Relaxed structures: Ca5SbP2

One point defect at a time was put into Ca5SbP2: Ca vacancy (3-fold site); Sb-on-Ca antisite (3-fold site); Ca interstitial. The perfect cell has 32 atoms. Its lattice was held, and the atoms relaxed.

Ca5SbP2 (I4/mcm), relaxed in r2SCAN:
{"group": "I4/mcm", "cell": {"a": 7.926, "c": 13.77}, "sites": [["Ca", "4c", 0, 0, 0], ["Ca", "16l", 0.1524, 0.3476, 0.3688], ["P", "8h", 0.1574, 0.3426, 0], ["Sb", "4a", 0, 0, 0.25]]}

Ca5SbP2 (I4/mcm), relaxed in PBEsol:
{"group": "I4/mcm", "cell": {"a": 7.835, "c": 13.583}, "sites": [["Ca", "4c", 0, 0, 0], ["Ca", "16l", 0.153, 0.347, 0.368], ["P", "8h", 0.1559, 0.3441, 0], ["Sb", "4a", 0, 0, 0.25]]}

A neutral Ca vacancy (3-fold site) in Ca5SbP2 (I4/mcm), 32-atom cell, relaxed in r2SCAN:
31
Lattice="-3.9629 3.9629 6.8848 3.9629 -3.9629 6.8848 7.9259 7.9259 0" pbc="T T T"
Ca 3.8 4.049 0.22
Ca 2.729 1.19 1.731
Ca 5.197 6.74 1.804
Sb 0.022 0.043 3.396
Sb 4.067 3.867 3.521
Ca 2.736 -1.227 5.047
Ca 1.278 2.785 5.049
Ca 2.685 6.648 5.05
Ca 6.671 5.126 5.143
Ca 5.155 9.118 5.057
Ca 5.181 1.218 5.264
P 5.187 -1.331 6.781
P 2.632 1.224 6.781
P -1.25 2.713 6.818
Ca 7.927 7.915 6.829
P 1.218 5.181 6.869
P 9.209 5.246 6.895
P 5.189 6.678 6.901
P 2.715 9.152 6.901
P 6.738 2.775 6.961
Ca 4.049 3.8 7.104
Ca 2.945 -1.018 8.524
Ca 1.19 2.729 8.616
Ca 5.177 9.14 8.625
Ca 6.74 5.197 8.689
Ca 2.716 6.679 8.673
Sb 0.043 0.022 10.281
Sb 3.867 4.067 10.406
Ca 2.785 1.278 11.934
Ca 5.126 6.671 12.028
Ca 7.915 7.927 13.714

A neutral Ca vacancy (3-fold site) in Ca5SbP2 (I4/mcm), 32-atom cell, relaxed in PBEsol:
31
Lattice="-3.9173 3.9173 6.7915 3.9173 -3.9173 6.7915 7.8346 7.8346 0" pbc="T T T"
Ca 3.768 3.995 0.198
Ca 2.696 1.182 1.728
Ca 5.142 6.649 1.788
Sb 0.011 0.033 3.354
Sb 4.016 3.836 3.474
Ca 2.703 -1.215 4.974
Ca 1.253 2.752 4.966
Ca 2.646 6.563 4.963
Ca 5.104 9.021 4.977
Ca 6.6 5.078 5.058
Ca 5.124 1.206 5.173
P 5.121 -1.306 6.687
P 2.612 1.204 6.687
P -1.225 2.692 6.734
Ca 7.835 7.825 6.744
P 1.195 5.113 6.781
P 9.092 5.175 6.813
P 5.113 6.612 6.799
P 2.695 9.031 6.799
P 6.668 2.751 6.87
Ca 3.995 3.768 6.989
Ca 2.912 -1.005 8.438
Ca 1.182 2.696 8.52
Ca 5.121 9.038 8.527
Ca 6.649 5.142 8.579
Ca 2.684 6.602 8.57
Sb 0.033 0.011 10.145
Sb 3.836 4.016 10.265
Ca 2.752 1.253 11.758
Ca 5.078 6.6 11.849
Ca 7.825 7.835 13.536

A neutral Sb-on-Ca antisite (3-fold site) in Ca5SbP2 (I4/mcm), 32-atom cell, relaxed in r2SCAN:
32
Lattice="-3.9629 3.9629 6.8848 3.9629 -3.9629 6.8848 7.9259 7.9259 0" pbc="T T T"
Ca 2.702 1.196 1.693
Ca 5.184 6.746 1.751
Sb 7.935 7.874 3.369
Sb 4.1 3.829 3.488
Ca 2.71 -1.253 5.048
Ca 1.221 2.864 4.996
Ca 5.151 9.114 5.031
Ca 6.664 5.184 5.103
Ca 5.142 1.179 5.206
Ca 2.671 6.634 5.155
P 5.193 -1.37 6.659
P 2.593 1.23 6.659
P 6.778 2.815 6.719
Ca 0.013 -0.014 6.809
P -1.261 2.702 6.788
P 9.218 5.255 6.934
P 5.182 6.679 6.892
P 2.716 9.145 6.892
P 1.199 5.161 6.988
Ca 7.704 0.093 7.098
Ca 4.056 3.741 7.098
Ca 3.085 -0.878 8.499
Ca 1.196 2.702 8.578
Ca 6.746 5.184 8.635
Ca 5.185 9.147 8.578
Ca 2.715 6.678 8.657
Sb 5.242 1.279 9.685
Sb 7.874 7.935 10.254
Sb 3.829 4.1 10.373
Ca 2.864 1.221 11.881
Ca 5.184 6.664 11.988
Ca -0.014 0.013 13.694

A neutral Sb-on-Ca antisite (3-fold site) in Ca5SbP2 (I4/mcm), 32-atom cell, relaxed in PBEsol:
32
Lattice="-3.9173 3.9173 6.7915 3.9173 -3.9173 6.7915 7.8346 7.8346 0" pbc="T T T"
Ca 2.674 1.19 1.705
Ca 5.123 6.655 1.744
Sb 7.832 7.813 3.33
Sb 4.031 3.815 3.444
Ca 1.203 2.811 4.918
Ca 2.689 -1.228 4.97
Ca 6.602 5.127 5.013
Ca 5.101 9.018 4.957
Ca 5.083 1.166 5.129
Ca 2.648 6.565 5.053
P 5.124 -1.336 6.595
P 2.581 1.207 6.595
P -1.232 2.685 6.715
P 6.694 2.777 6.666
Ca 7.841 7.823 6.726
P 9.092 5.175 6.821
P 5.114 6.612 6.792
P 2.695 9.032 6.792
P 1.185 5.102 6.868
Ca 7.656 0.071 6.966
Ca 3.988 3.739 6.966
Ca 2.99 -0.927 8.426
Ca 1.19 2.674 8.497
Ca 6.655 5.123 8.536
Ca 5.126 9.043 8.498
Ca 2.693 6.611 8.557
Sb 5.172 1.255 9.452
Sb 7.813 7.832 10.122
Sb 3.815 4.031 10.236
Ca 2.811 1.203 11.71
Ca 5.127 6.602 11.805
Ca 7.823 7.841 13.517

A neutral Ca interstitial in Ca5SbP2 (I4/mcm), 32-atom cell, relaxed in r2SCAN:
33
Lattice="-3.9629 3.9629 6.8848 3.9629 -3.9629 6.8848 7.9259 7.9259 0" pbc="T T T"
Ca 0.022 0.025 0.025
Ca 5.165 6.753 1.726
Ca 2.856 1.296 1.912
Sb 3.998 3.998 3.412
Sb -0.1 0.188 3.47
Ca 6.799 5.17 4.904
Ca 5.27 1.307 5.008
Ca 2.774 6.736 5.009
Ca 5.215 9.178 4.977
Ca 1.236 2.79 5.099
Ca 3.111 -0.852 5.575
P 5.239 6.559 6.67
P 2.596 9.202 6.67
Ca 4.008 3.985 6.827
P 1.237 5.2 6.822
P 9.264 5.301 6.763
Ca 0.025 0.022 6.91
P 6.723 2.76 6.851
P 5.347 -1.209 7.006
P 2.754 1.384 7.006
P -1.34 2.623 7.18
Ca 4.707 8.67 8.148
Ca 6.753 5.165 8.611
Ca 5.217 1.254 8.702
Ca 2.781 -1.182 8.804
Ca 1.296 2.856 8.797
Ca 2.599 6.562 8.767
Ca -1.826 2.137 10.023
Sb 3.998 3.998 10.297
Sb 0.188 -0.1 10.355
Ca 5.17 6.799 11.789
Ca 2.79 1.236 11.984
Ca 3.985 4.008 13.712

A neutral Ca interstitial in Ca5SbP2 (I4/mcm), 32-atom cell, relaxed in PBEsol:
33
Lattice="-3.9173 3.9173 6.7915 3.9173 -3.9173 6.7915 7.8346 7.8346 0" pbc="T T T"
Ca 0.022 0.025 0.022
Ca 5.116 6.672 1.71
Ca 2.819 1.28 1.902
Sb -0.102 0.183 3.418
Sb 3.951 3.957 3.367
Ca 6.713 5.109 4.825
Ca 5.22 1.303 4.935
Ca 2.733 6.65 4.928
Ca 5.155 9.073 4.911
Ca 1.22 2.75 5.028
Ca 3.079 -0.838 5.489
P 5.167 6.49 6.569
P 2.572 9.084 6.569
Ca 3.959 3.938 6.739
P 1.211 5.128 6.73
P 9.145 5.228 6.654
Ca 0.025 0.022 6.813
P 6.658 2.741 6.761
P 5.28 -1.185 6.925
P 2.732 1.363 6.925
P -1.308 2.609 7.08
Ca 4.663 8.581 8.046
Ca 6.672 5.116 8.502
Ca 5.165 1.248 8.597
Ca 2.572 6.49 8.639
Ca 2.747 -1.17 8.677
Ca 1.28 2.819 8.693
Ca -1.816 2.102 9.906
Sb 0.183 -0.102 10.21
Sb 3.957 3.951 10.159
Ca 5.109 6.713 11.616
Ca 2.75 1.22 11.819
Ca 3.938 3.959 13.531
